Relaxed crystal structures

RbCrSnO4 (Pm), relaxed in r2SCAN+U:
{"group": "Pm", "cell": {"a": 5.264, "b": 3.136, "c": 6.827, "beta": 104.05}, "sites": [["Rb", "1a", 0, 0, 0], ["Cr", "1a", 0.1415, 0, 0.507], ["Sn", "1b", 0.6365, 0.5, 0.4933], ["O", "1a", 0.5212, 0, 0.6562], ["O", "1a", 0.7659, 0, 0.3405], ["O", "1b", 0.0251, 0.5, 0.6542], ["O", "1b", 0.2458, 0.5, 0.3501]]}

Pb2CrOsO6 (P4/mmm), relaxed in r2SCAN+U:
{"group": "P4/mmm", "cell": {"a": 3.911, "c": 7.952}, "sites": [["Pb", "2g", 0, 0, 0.2201], ["Cr", "1c", 0.5, 0.5, 0], ["Os", "1d", 0.5, 0.5, 0.5], ["O", "2e", 0, 0.5, 0.5], ["O", "2f", 0, 0.5, 0], ["O", "2h", 0.5, 0.5, 0.2531]]}
